Relaxed structures: Pm-3n Cr3Si(100) on R32 Ni3Se2(01-12)

6 cells of Cr3Si(100) on 5 of Ni3Se2(01-12), with [012] along [21-3-2]; the film is strained by +4.9% and −0.5% in the plane and −0.9% along its normal. The learned potential PET-MAD placed the film on the substrate, for up to three pairs of terminations. DFT then relaxed up to 6 Å on each side of the interface, with the rest of the substrate held and the rest of the film rigid, and the same atoms of each slab alone.

The interface (108 Cr, 60 Ni, 40 Se and 36 Si atoms), relaxed in r2SCAN+rVV10:
244
Lattice="-8.3799 5.9595 0 -4.1899 -11.9191 0 0 0 38.4" pbc="T T F"
Se -7.613 -8.997 6.956
Se -3.423 -8.997 6.956
Se -7.613 -3.038 6.956
Se -3.423 -3.038 6.956
Se -7.613 2.922 6.956
Ni -5.524 -8.531 7.78
Ni -9.714 -2.572 7.78
Ni -5.524 -2.572 7.78
Ni -1.334 -2.572 7.78
Ni -5.524 3.388 7.78
Ni -4.195 -10.389 8.628
Ni -8.385 -4.43 8.628
Ni -4.195 -4.43 8.628
Ni -8.385 1.53 8.628
Ni -4.195 1.53 8.628
Ni -7.528 -8.14 9.182
Ni -3.338 -8.14 9.182
Ni -7.528 -2.181 9.182
Ni -3.338 -2.181 9.182
Ni -7.528 3.779 9.182
Se -11.559 -5.968 9.872
Se -7.369 -5.968 9.872
Se -3.18 -5.968 9.872
Se -7.369 -0.009 9.872
Se -3.18 -0.009 9.872
Se -5.433 -8.924 10.024
Se -9.623 -2.965 10.024
Se -5.433 -2.965 10.024
Se -1.243 -2.965 10.024
Se -5.433 2.995 10.024
Ni -9.504 -5.21 10.691
Ni -5.314 -5.21 10.691
Ni -9.504 0.75 10.691
Ni -5.315 0.75 10.691
Ni -1.125 0.75 10.691
Ni -8.476 -7.427 11.41
Ni -4.286 -7.427 11.41
Ni -8.476 -1.467 11.41
Ni -4.286 -1.467 11.41
Ni -8.476 4.492 11.41
Ni -11.609 -5.224 12.138
Ni -7.419 -5.224 12.138
Ni -3.229 -5.224 12.138
Ni -7.419 0.736 12.138
Ni -3.229 0.736 12.138
Se -7.37 -8.939 12.841
Se -3.18 -8.939 12.841
Se -7.37 -2.98 12.841
Se -3.18 -2.98 12.841
Se -7.37 2.98 12.841
Se -9.535 -5.96 12.942
Se -5.345 -5.96 12.942
Se -9.535 0 12.942
Se -5.345 0 12.942
Se -1.155 0 12.942
Ni -9.481 -2.248 13.514
Ni -5.31 -2.233 13.59
Ni -1.081 -2.243 13.609
Ni -5.261 3.741 13.647
Ni -5.293 -8.245 13.671
Ni -8.364 -4.532 14.32
Ni -4.231 -4.45 14.312
Ni -4.181 -10.492 14.4
Ni -8.431 1.489 14.425
Ni -4.306 1.57 14.357
Ni -3.292 -2.159 15.029
Ni -7.407 -2.233 15.084
Ni -7.304 3.73 15.094
Ni -3.307 -8.306 15.163
Ni -7.315 -8.291 15.264
Se -9.482 -3.058 15.6
Se -3.225 -6.034 15.776
Se -5.29 -3.054 15.814
Se -1.22 -3.005 15.796
Se -3.511 0.063 15.832
Se -11.347 -5.958 15.909
Se -7.348 -6.022 15.885
Se -5.276 -9.315 16.031
Se -7.634 -0.093 16.05
Se -5.234 2.965 16.002
Ni -5.274 -5.223 16.586
Ni -5.571 0.746 16.71
Ni -9.296 -5.241 16.831
Ni -9.674 0.747 16.822
Ni -8.562 4.633 17.047
Ni -3.244 -3.353 17.228
Ni -10.475 -1.6 17.171
Ni -7.865 -7.22 17.939
Ni -1.266 0.825 18.039
Ni -3.414 -5.501 18.166
Se -2.374 -1.295 18.178
Ni -4.214 -8.976 18.311
Se -5.4 -6.886 18.271
Ni -11.402 -5.37 18.329
Se -5.678 -1.393 18.35
Ni -8.25 -1.116 18.297
Ni -3.775 0.552 18.336
Se -9.743 -3.428 18.419
Se -7.619 2.728 18.373
Ni -5.113 2.713 18.405
Cr -6.593 0.689 19.233
Cr -6.675 -9.221 19.254
Cr -8.714 -5.443 19.31
Cr -4.451 -3.482 19.278
Cr -10.768 -1.286 19.431
Cr -8.696 4.72 19.405
Si -10.758 -6.317 20.338
Si -6.647 -4.318 20.291
Si -8.694 -0.292 20.344
Si -4.514 1.612 20.322
Cr -4.521 -10.78 20.36
Cr -8.706 -7.78 20.396
Cr -6.652 -6.802 20.367
Cr -4.566 -5.784 20.396
Cr -2.387 -4.832 20.404
Si -2.426 -2.411 20.446
Cr -4.459 -0.863 20.439
Cr -2.395 0.145 20.387
Si -4.501 -8.288 20.466
Cr -10.893 -3.84 20.465
Cr -8.66 -2.806 20.482
Cr -6.683 -1.861 20.457
Cr -8.771 2.144 20.479
Cr -6.545 3.18 20.481
Cr -6.633 -9.294 21.365
Cr -4.535 -3.346 21.444
Cr -6.598 0.656 21.413
Cr -8.699 -5.314 21.463
Cr -10.789 -1.337 21.509
Cr -8.705 4.632 21.503
Cr -3.997 -9.296 22.62
Cr -10.271 -7.299 22.607
Si -7.654 -7.312 22.593
Cr -5.057 -7.281 22.619
Cr -11.324 -5.32 22.589
Cr -6.103 -5.307 22.584
Si -3.478 -5.301 22.599
Si -9.753 -3.333 22.619
Cr -7.136 -3.329 22.6
Cr -1.902 -3.336 22.645
Cr -8.19 -1.332 22.608
Si -5.571 -1.334 22.598
Cr -2.947 -1.337 22.608
Cr -9.226 0.64 22.618
Cr -3.991 0.649 22.583
Si -1.379 0.662 22.594
Si -7.654 2.619 22.614
Cr -5.032 2.626 22.593
Cr -6.614 -9.286 23.727
Cr -8.708 -5.321 23.739
Cr -4.522 -3.321 23.731
Cr -6.607 0.644 23.728
Cr -8.71 4.618 23.748
Cr -10.81 -1.337 23.754
Cr -4.514 -10.781 24.819
Si -4.519 -8.293 24.818
Cr -8.714 -7.791 24.816
Cr -6.609 -6.808 24.819
Si -10.804 -6.307 24.818
Cr -4.524 -5.804 24.816
Cr -2.419 -4.821 24.819
Si -6.614 -4.32 24.818
Cr -10.809 -3.818 24.816
Cr -8.704 -2.835 24.819
Si -2.424 -2.334 24.818
Cr -6.619 -1.831 24.816
Cr -4.514 -0.848 24.819
Si -8.709 -0.347 24.818
Cr -2.429 0.155 24.816
Si -4.519 1.639 24.818
Cr -8.714 2.142 24.816
Cr -6.609 3.125 24.819
Cr -6.614 -9.286 25.917
Cr -8.709 -5.313 25.917
Cr -4.519 -3.327 25.917
Cr -10.804 -1.34 25.917
Cr -6.614 0.646 25.917
Cr -8.709 4.619 25.917
Cr -3.983 -9.302 27.015
Cr -10.268 -7.315 27.015
Si -7.662 -7.299 27.015
Cr -5.057 -7.282 27.016
Cr -11.341 -5.296 27.016
Cr -6.078 -5.329 27.015
Si -3.472 -5.312 27.015
Si -9.757 -3.326 27.015
Cr -7.152 -3.309 27.016
Cr -1.888 -3.342 27.015
Cr -8.173 -1.356 27.015
Si -5.567 -1.339 27.015
Cr -2.962 -1.323 27.016
Cr -3.983 0.631 27.015
Si -1.377 0.647 27.015
Cr -9.246 0.664 27.016
Si -7.662 2.634 27.015
Cr -5.057 2.65 27.016
Cr -6.615 -9.286 28.186
Cr -8.71 -5.313 28.186
Cr -4.52 -3.326 28.186
Cr -10.805 -1.34 28.186
Cr -6.615 0.647 28.186
Cr -8.71 4.62 28.186
Cr -4.54 -10.789 29.211
Si -4.52 -8.292 29.183
Cr -8.69 -7.782 29.21
Cr -6.635 -6.816 29.211
Si -10.805 -6.305 29.183
Cr -4.5 -5.795 29.21
Cr -2.445 -4.83 29.211
Si -6.615 -4.319 29.183
Cr -10.785 -3.809 29.21
Cr -8.73 -2.843 29.211
Si -2.425 -2.332 29.183
Cr -6.595 -1.822 29.21
Cr -4.54 -0.857 29.211
Si -8.71 -0.346 29.183
Cr -2.405 0.164 29.21
Si -4.52 1.641 29.183
Cr -8.69 2.151 29.21
Cr -6.635 3.116 29.211
Cr -6.612 -9.284 30.464
Cr -8.707 -5.311 30.464
Cr -4.517 -3.325 30.464
Cr -10.802 -1.338 30.464
Cr -6.612 0.648 30.464
Cr -8.707 4.621 30.464
Cr -3.92 -9.381 31.239
Cr -10.205 -7.395 31.239
Cr -5.122 -7.213 31.243
Cr -6.015 -5.408 31.239
Cr -11.407 -5.226 31.243
Cr -1.825 -3.422 31.239
Cr -7.217 -3.24 31.243
Cr -8.11 -1.435 31.239
Cr -3.027 -1.253 31.243
Cr -3.92 0.551 31.239
Cr -9.312 0.733 31.243
Cr -5.122 2.719 31.243
Si -7.663 -7.299 31.474
Si -3.473 -5.312 31.474
Si -9.758 -3.326 31.474
Si -5.568 -1.339 31.474
Si -1.378 0.647 31.474
Si -7.663 2.634 31.474

The strained slab of Pm-3n Cr3Si(100) alone (108 Cr and 36 Si atoms), relaxed in r2SCAN+rVV10:
144
Lattice="-8.3799 5.9595 0 -4.1899 -11.9191 0 0 0 25.6" pbc="T T F"
Cr -6.6 -9.279 6.799
Cr -8.72 -5.262 6.8
Cr -4.53 -3.275 6.8
Cr -10.79 -1.331 6.799
Cr -6.6 0.656 6.799
Cr -8.72 4.67 6.8
Si -4.517 -8.26 7.577
Si -10.805 -6.272 7.577
Si -6.615 -4.285 7.577
Si -2.426 -2.299 7.577
Si -8.707 -0.314 7.577
Si -4.517 1.673 7.577
Cr -4.511 -10.764 7.783
Cr -8.734 -7.748 7.797
Cr -6.587 -6.784 7.798
Cr -4.544 -5.761 7.797
Cr -2.397 -4.798 7.797
Cr -10.811 -3.769 7.783
Cr -8.701 -2.817 7.783
Cr -6.62 -1.782 7.783
Cr -4.511 -0.831 7.783
Cr -2.43 0.204 7.783
Cr -8.734 2.184 7.797
Cr -6.587 3.148 7.797
Cr -6.617 -9.248 8.792
Cr -8.705 -5.285 8.793
Cr -4.515 -3.298 8.793
Cr -10.807 -1.303 8.792
Cr -6.617 0.684 8.792
Cr -8.705 4.648 8.793
Cr -4.007 -9.235 9.902
Cr -5.032 -7.284 9.898
Cr -10.291 -7.249 9.898
Cr -11.316 -5.298 9.902
Cr -6.101 -5.263 9.898
Cr -7.126 -3.311 9.902
Cr -1.911 -3.276 9.898
Cr -8.197 -1.289 9.902
Cr -2.936 -1.325 9.902
Cr -9.222 0.662 9.898
Cr -4.007 0.697 9.902
Cr -5.032 2.649 9.898
Si -7.661 -7.266 9.953
Si -3.471 -5.28 9.953
Si -9.756 -3.293 9.953
Si -5.566 -1.307 9.953
Si -1.376 0.68 9.953
Si -7.661 2.666 9.953
Cr -6.614 -9.252 11.089
Cr -8.708 -5.282 11.089
Cr -4.518 -3.295 11.089
Cr -10.804 -1.306 11.089
Cr -6.614 0.681 11.089
Cr -8.708 4.651 11.089
Cr -4.513 -10.748 12.143
Si -4.519 -8.26 12.142
Cr -8.713 -7.758 12.14
Cr -6.608 -6.775 12.143
Si -10.804 -6.274 12.142
Cr -4.523 -5.771 12.14
Cr -2.419 -4.788 12.143
Si -6.614 -4.287 12.142
Cr -10.808 -3.785 12.14
Cr -8.703 -2.802 12.143
Si -2.424 -2.301 12.142
Cr -6.618 -1.798 12.14
Cr -4.513 -0.815 12.143
Si -8.709 -0.314 12.142
Cr -2.428 0.188 12.14
Si -4.519 1.672 12.142
Cr -8.713 2.175 12.14
Cr -6.608 3.158 12.143
Cr -6.614 -9.253 13.241
Cr -8.709 -5.28 13.241
Cr -4.519 -3.294 13.241
Cr -10.804 -1.307 13.241
Cr -6.614 0.679 13.241
Cr -8.709 4.652 13.241
Cr -3.983 -9.269 14.339
Cr -10.268 -7.283 14.339
Si -7.661 -7.266 14.338
Cr -5.056 -7.249 14.34
Cr -11.341 -5.263 14.34
Cr -6.078 -5.296 14.339
Si -3.472 -5.28 14.338
Si -9.756 -3.293 14.338
Cr -7.151 -3.276 14.34
Cr -1.888 -3.31 14.339
Cr -8.173 -1.323 14.339
Si -5.567 -1.307 14.338
Cr -2.961 -1.29 14.34
Cr -9.246 0.697 14.34
Cr -3.983 0.663 14.339
Si -1.377 0.68 14.338
Si -7.661 2.666 14.338
Cr -5.056 2.683 14.34
Cr -6.615 -9.253 15.51
Cr -8.71 -5.28 15.51
Cr -4.52 -3.293 15.51
Cr -10.805 -1.307 15.51
Cr -6.615 0.679 15.51
Cr -8.71 4.653 15.51
Cr -4.54 -10.757 16.535
Si -4.519 -8.259 16.507
Cr -8.689 -7.749 16.534
Cr -6.635 -6.783 16.535
Si -10.804 -6.272 16.507
Cr -4.499 -5.763 16.534
Cr -2.445 -4.797 16.535
Si -6.614 -4.286 16.507
Cr -10.784 -3.776 16.534
Cr -8.729 -2.811 16.535
Si -2.424 -2.3 16.507
Cr -6.594 -1.79 16.534
Cr -4.54 -0.824 16.535
Si -8.709 -0.313 16.507
Cr -2.405 0.197 16.534
Si -4.519 1.673 16.507
Cr -8.689 2.183 16.534
Cr -6.635 3.149 16.535
Cr -6.612 -9.252 17.788
Cr -8.707 -5.279 17.788
Cr -4.517 -3.292 17.788
Cr -10.802 -1.306 17.788
Cr -6.612 0.681 17.788
Cr -8.707 4.654 17.788
Cr -3.919 -9.349 18.563
Cr -10.204 -7.362 18.563
Cr -5.122 -7.18 18.567
Cr -6.014 -5.375 18.563
Cr -11.407 -5.194 18.567
Cr -1.824 -3.389 18.563
Cr -7.217 -3.207 18.567
Cr -8.109 -1.403 18.563
Cr -3.027 -1.221 18.567
Cr -3.919 0.584 18.563
Cr -9.312 0.766 18.567
Cr -5.122 2.752 18.567
Si -7.663 -7.266 18.798
Si -3.473 -5.279 18.798
Si -9.758 -3.293 18.798
Si -5.568 -1.306 18.798
Si -1.378 0.68 18.798
Si -7.663 2.667 18.798

The interface (108 Cr, 60 Ni, 40 Se and 36 Si atoms), relaxed in r2SCAN+rVV10:
244
Lattice="-8.3799 5.9595 0 -4.1899 -11.9191 0 0 0 38.4" pbc="T T F"
Se -7.613 -8.997 6.69
Se -3.423 -8.997 6.69
Se -7.613 -3.038 6.69
Se -3.423 -3.038 6.69
Se -7.613 2.922 6.69
Ni -5.524 -8.531 7.515
Ni -9.714 -2.572 7.515
Ni -5.524 -2.572 7.515
Ni -1.334 -2.572 7.515
Ni -5.524 3.388 7.515
Ni -4.195 -10.389 8.363
Ni -8.385 -4.43 8.363
Ni -4.195 -4.43 8.363
Ni -8.385 1.53 8.363
Ni -4.195 1.53 8.363
Ni -7.528 -8.14 8.917
Ni -3.338 -8.14 8.917
Ni -7.528 -2.181 8.917
Ni -3.338 -2.181 8.917
Ni -7.528 3.779 8.917
Se -11.559 -5.968 9.607
Se -7.369 -5.968 9.607
Se -3.18 -5.968 9.607
Se -7.369 -0.009 9.607
Se -3.18 -0.009 9.607
Se -5.433 -8.924 9.759
Se -9.623 -2.965 9.759
Se -5.433 -2.965 9.759
Se -1.243 -2.965 9.759
Se -5.433 2.995 9.759
Ni -9.504 -5.21 10.425
Ni -5.314 -5.21 10.425
Ni -9.504 0.75 10.425
Ni -5.315 0.75 10.425
Ni -1.125 0.75 10.425
Ni -8.476 -7.427 11.145
Ni -4.286 -7.427 11.145
Ni -8.476 -1.467 11.145
Ni -4.286 -1.467 11.145
Ni -8.476 4.492 11.145
Ni -11.609 -5.224 11.873
Ni -7.419 -5.224 11.873
Ni -3.229 -5.224 11.873
Ni -7.419 0.736 11.873
Ni -3.229 0.736 11.873
Se -7.37 -8.939 12.575
Se -3.18 -8.939 12.575
Se -7.37 -2.98 12.575
Se -3.18 -2.98 12.575
Se -7.37 2.98 12.575
Se -9.535 -5.96 12.677
Se -5.345 -5.96 12.677
Se -9.535 0 12.677
Se -5.345 0 12.677
Se -1.155 0 12.677
Ni -5.287 3.704 13.312
Ni -5.255 -8.178 13.38
Ni -5.275 -2.287 13.384
Ni -1.111 -2.281 13.417
Ni -9.509 -2.191 13.371
Ni -8.494 -4.353 13.968
Ni -4.159 1.451 14.047
Ni -4.22 -10.382 14.097
Ni -4.28 -4.521 14.147
Ni -8.393 1.457 14.16
Ni -7.385 -8.16 14.756
Ni -7.378 -2.232 14.836
Ni -7.441 3.63 14.847
Ni -3.213 -2.399 14.914
Ni -3.227 -8.098 14.975
Se -7.506 -5.869 15.349
Se -3.141 -0.14 15.432
Se -5.268 2.847 15.444
Se -7.167 -0.022 15.525
Se -5.3 -8.895 15.62
Se -11.646 -6.058 15.562
Se -5.34 -3.096 15.634
Se -9.498 -2.895 15.605
Se -1.144 -3.158 15.754
Se -3.542 -5.913 15.994
Ni -9.606 -5.108 15.992
Ni -1.171 0.706 16.144
Ni -5.106 0.634 16.346
Ni -5.696 -5.212 16.691
Ni -8.705 -7.364 16.763
Ni -2.123 -4.581 17.452
Ni -4.39 -7.534 17.582
Se -9.279 -0.583 17.664
Ni -2.024 -2.183 17.778
Ni -2.969 0.148 17.828
Ni -8.239 5.053 17.799
Ni -8.038 -4.957 17.886
Ni -7.082 -0.347 17.897
Se -6.354 3.588 17.943
Se -6.675 -6.916 17.971
Ni -10.293 -5.919 18.006
Se -4.904 -1.039 18.016
Se -5.164 -10.753 18.304
Ni -9.994 -3.464 18.557
Ni -4.066 -5.329 18.662
Si -3.037 -7.383 19.654
Si -0.943 -1.492 19.729
Si -9.276 -5.32 19.841
Si -5.073 -3.478 19.77
Cr -7.673 -3.378 19.829
Cr -2.522 -3.431 19.801
Cr -3.463 -1.547 19.835
Cr -8.816 -1.386 19.82
Cr -9.85 0.55 19.83
Cr -4.665 0.671 19.833
Si -7.266 -9.332 19.875
Cr -4.599 -9.214 19.907
Cr -5.579 -7.389 19.942
Cr -11.846 -5.378 19.909
Cr -6.686 -5.277 19.89
Si -7.241 0.665 19.885
Cr -5.574 2.516 19.97
Cr -6.768 4.651 20.003
Cr -6.176 -1.429 20.742
Cr -1.983 0.571 20.718
Cr -8.288 2.576 20.849
Cr -8.249 -7.336 20.871
Cr -4.031 -5.416 20.948
Cr -10.371 -3.35 20.888
Si -4.071 -0.401 21.938
Si -4.098 -10.343 22.014
Cr -6.129 -8.84 22.037
Cr -4.034 -7.835 22.024
Si -6.165 -6.357 22.039
Cr -10.351 -5.849 22.033
Cr -8.24 -4.866 22.017
Si -1.967 -4.37 22.005
Cr -6.152 -3.876 21.999
Cr -4.058 -2.89 21.999
Si -8.251 -2.389 21.994
Cr -1.977 -1.887 21.996
Cr -10.348 -0.905 21.992
Cr -8.277 0.08 22.02
Cr -6.147 1.075 22.041
Cr -8.268 5.056 22.009
Cr -4.062 2.079 22.059
Si -6.163 3.554 22.057
Cr -8.254 -7.358 23.028
Cr -6.156 -1.399 22.976
Cr -1.992 0.58 23
Cr -8.27 2.572 23.026
Cr -4.055 -5.366 23.08
Cr -10.355 -3.383 23.055
Si -7.2 -9.35 24.226
Cr -4.578 -9.342 24.222
Cr -5.638 -7.353 24.224
Si -3.007 -7.355 24.221
Cr -11.926 -5.362 24.218
Si -9.297 -5.372 24.221
Cr -6.684 -5.367 24.223
Cr -7.74 -3.377 24.214
Si -5.122 -3.368 24.21
Cr -2.492 -3.384 24.218
Cr -8.775 -1.402 24.217
Cr -3.553 -1.388 24.193
Si -0.932 -1.39 24.209
Cr -9.835 0.596 24.217
Si -7.213 0.579 24.216
Cr -4.584 0.571 24.21
Cr -5.643 2.568 24.233
Cr -6.688 4.562 24.222
Cr -8.257 -7.359 25.331
Cr -4.067 -5.372 25.331
Cr -10.352 -3.386 25.331
Cr -6.162 -1.399 25.331
Cr -1.972 0.587 25.331
Cr -8.257 2.574 25.331
Si -4.066 -10.338 26.431
Cr -6.156 -8.853 26.432
Cr -4.071 -7.849 26.429
Si -6.161 -6.365 26.431
Cr -10.355 -5.863 26.429
Cr -8.251 -4.88 26.432
Si -1.971 -4.379 26.431
Cr -6.166 -3.876 26.429
Cr -4.061 -2.893 26.432
Si -8.256 -2.392 26.431
Cr -1.976 -1.89 26.429
Cr -10.345 -0.907 26.432
Si -4.066 -0.406 26.431
Cr -8.26 0.097 26.429
Cr -6.156 1.08 26.432
Cr -4.071 2.083 26.429
Si -6.161 3.567 26.431
Cr -8.251 5.053 26.432
Cr -8.256 -7.358 27.462
Cr -4.066 -5.372 27.462
Cr -10.351 -3.385 27.462
Cr -6.161 -1.399 27.462
Cr -1.971 0.588 27.462
Cr -8.256 2.574 27.462
Si -7.212 -9.344 28.605
Cr -4.594 -9.339 28.643
Cr -5.639 -7.362 28.65
Si -3.022 -7.357 28.605
Cr -11.924 -5.376 28.65
Si -9.306 -5.371 28.605
Cr -6.689 -5.367 28.643
Cr -7.734 -3.389 28.65
Si -5.117 -3.384 28.605
Cr -2.499 -3.38 28.643
Cr -8.784 -1.393 28.643
Cr -3.544 -1.403 28.65
Si -0.927 -1.398 28.605
Cr -9.829 0.584 28.65
Si -7.212 0.589 28.605
Cr -4.594 0.593 28.643
Cr -5.639 2.57 28.65
Cr -6.689 4.566 28.643
Cr -8.26 -7.354 29.8
Cr -4.07 -5.367 29.8
Cr -10.355 -3.381 29.8
Cr -6.165 -1.394 29.8
Cr -1.975 0.592 29.8
Cr -8.26 2.579 29.8
Cr -6.235 -8.889 30.801
Cr -3.997 -7.788 30.812
Cr -10.282 -5.802 30.812
Cr -8.33 -4.916 30.801
Cr -6.092 -3.815 30.812
Cr -4.14 -2.929 30.801
Cr -1.902 -1.829 30.812
Cr -10.425 -0.943 30.801
Cr -8.187 0.158 30.812
Cr -6.235 1.044 30.801
Cr -3.997 2.144 30.812
Cr -8.33 5.017 30.801
Si -4.075 -10.331 30.901
Si -6.17 -6.358 30.901
Si -1.98 -4.371 30.901
Si -8.265 -2.385 30.901
Si -4.075 -0.398 30.901
Si -6.17 3.575 30.901
Cr -8.209 -7.489 31.776
Cr -4.02 -5.503 31.776
Cr -10.304 -3.516 31.776
Cr -6.114 -1.529 31.776
Cr -1.925 0.457 31.776
Cr -8.209 2.444 31.776

The strained slab of Pm-3n Cr3Si(100) alone (108 Cr and 36 Si atoms), relaxed in r2SCAN+rVV10:
144
Lattice="-8.3799 5.9595 0 -4.1899 -11.9191 0 0 0 25.6" pbc="T T F"
Si -7.232 -9.33 6.795
Si -3.042 -7.343 6.795
Si -9.327 -5.357 6.795
Si -5.137 -3.37 6.795
Si -0.948 -1.384 6.795
Si -7.232 0.603 6.795
Cr -4.713 -9.216 6.995
Cr -5.56 -7.459 6.997
Cr -11.845 -5.473 6.997
Cr -6.808 -5.243 6.995
Cr -7.655 -3.486 6.997
Cr -2.618 -3.256 6.995
Cr -3.465 -1.5 6.997
Cr -8.903 -1.27 6.995
Cr -9.75 0.487 6.997
Cr -4.713 0.717 6.995
Cr -5.56 2.473 6.997
Cr -6.808 4.69 6.995
Cr -8.28 -7.344 7.778
Cr -4.09 -5.357 7.778
Cr -10.375 -3.37 7.778
Cr -6.185 -1.384 7.778
Cr -1.995 0.603 7.778
Cr -8.28 2.589 7.778
Si -4.091 -10.323 9.056
Cr -6.191 -8.837 9.066
Cr -4.084 -7.836 9.066
Si -6.186 -6.35 9.056
Cr -10.369 -5.85 9.066
Cr -8.286 -4.864 9.066
Si -1.996 -4.363 9.056
Cr -6.179 -3.863 9.066
Cr -4.096 -2.877 9.066
Si -8.281 -2.377 9.056
Cr -1.989 -1.877 9.066
Cr -10.381 -0.891 9.066
Si -4.091 -0.39 9.056
Cr -8.274 0.11 9.066
Cr -6.191 1.096 9.066
Cr -4.084 2.096 9.066
Si -6.186 3.583 9.056
Cr -8.286 5.069 9.066
Cr -8.28 -7.343 10.049
Cr -4.09 -5.356 10.049
Cr -10.375 -3.37 10.049
Cr -6.185 -1.383 10.049
Cr -1.995 0.603 10.049
Cr -8.28 2.59 10.049
Si -7.232 -9.329 11.246
Si -3.042 -7.343 11.246
Si -9.327 -5.356 11.246
Si -5.137 -3.37 11.246
Si -0.947 -1.383 11.246
Si -7.232 0.603 11.246
Cr -4.615 -9.329 11.264
Cr -5.662 -7.343 11.262
Cr -11.947 -5.357 11.262
Cr -6.71 -5.356 11.264
Cr -7.757 -3.37 11.262
Cr -2.52 -3.369 11.264
Cr -8.805 -1.383 11.264
Cr -3.567 -1.384 11.262
Cr -9.852 0.603 11.262
Cr -4.615 0.604 11.264
Cr -5.662 2.589 11.262
Cr -6.71 4.577 11.264
Cr -8.28 -7.345 12.361
Cr -4.09 -5.358 12.361
Cr -10.375 -3.372 12.361
Cr -6.185 -1.385 12.361
Cr -1.995 0.601 12.361
Cr -8.28 2.588 12.361
Si -4.09 -10.324 13.461
Cr -6.179 -8.839 13.462
Cr -4.094 -7.835 13.459
Si -6.185 -6.351 13.461
Cr -10.379 -5.849 13.459
Cr -8.274 -4.866 13.462
Si -1.995 -4.364 13.461
Cr -6.189 -3.862 13.459
Cr -4.084 -2.879 13.462
Si -8.279 -2.378 13.461
Cr -1.999 -1.876 13.459
Cr -10.369 -0.893 13.462
Si -4.09 -0.391 13.461
Cr -8.284 0.111 13.459
Cr -6.179 1.094 13.462
Cr -4.094 2.097 13.459
Si -6.185 3.582 13.461
Cr -8.274 5.067 13.462
Cr -8.279 -7.344 14.492
Cr -4.089 -5.358 14.492
Cr -10.374 -3.371 14.492
Cr -6.184 -1.385 14.492
Cr -1.994 0.602 14.492
Cr -8.279 2.588 14.492
Si -7.235 -9.33 15.635
Si -3.045 -7.343 15.635
Si -9.33 -5.357 15.635
Si -5.14 -3.37 15.635
Si -0.95 -1.384 15.635
Si -7.235 0.603 15.635
Cr -4.617 -9.325 15.673
Cr -5.663 -7.348 15.68
Cr -11.947 -5.362 15.68
Cr -6.712 -5.352 15.673
Cr -7.757 -3.375 15.68
Cr -2.522 -3.366 15.673
Cr -8.807 -1.379 15.673
Cr -3.568 -1.388 15.68
Cr -9.852 0.598 15.68
Cr -4.617 0.607 15.673
Cr -5.662 2.584 15.68
Cr -6.712 4.58 15.673
Cr -8.283 -7.34 16.83
Cr -4.093 -5.353 16.83
Cr -10.378 -3.367 16.83
Cr -6.188 -1.38 16.83
Cr -1.998 0.607 16.83
Cr -8.283 2.593 16.83
Cr -6.259 -8.875 17.831
Cr -4.02 -7.774 17.842
Cr -10.305 -5.787 17.842
Cr -8.354 -4.902 17.831
Cr -6.115 -3.801 17.842
Cr -4.164 -2.915 17.831
Cr -1.925 -1.814 17.842
Cr -10.449 -0.929 17.831
Cr -8.21 0.172 17.842
Cr -6.259 1.058 17.831
Cr -4.02 2.159 17.842
Cr -8.354 5.031 17.831
Si -4.099 -10.317 17.931
Si -6.194 -6.344 17.931
Si -2.004 -4.357 17.931
Si -8.289 -2.371 17.931
Si -4.099 -0.384 17.931
Si -6.194 3.589 17.931
Cr -8.233 -7.475 18.806
Cr -4.043 -5.488 18.806
Cr -10.328 -3.502 18.806
Cr -6.138 -1.515 18.806
Cr -1.948 0.471 18.806
Cr -8.233 2.458 18.806
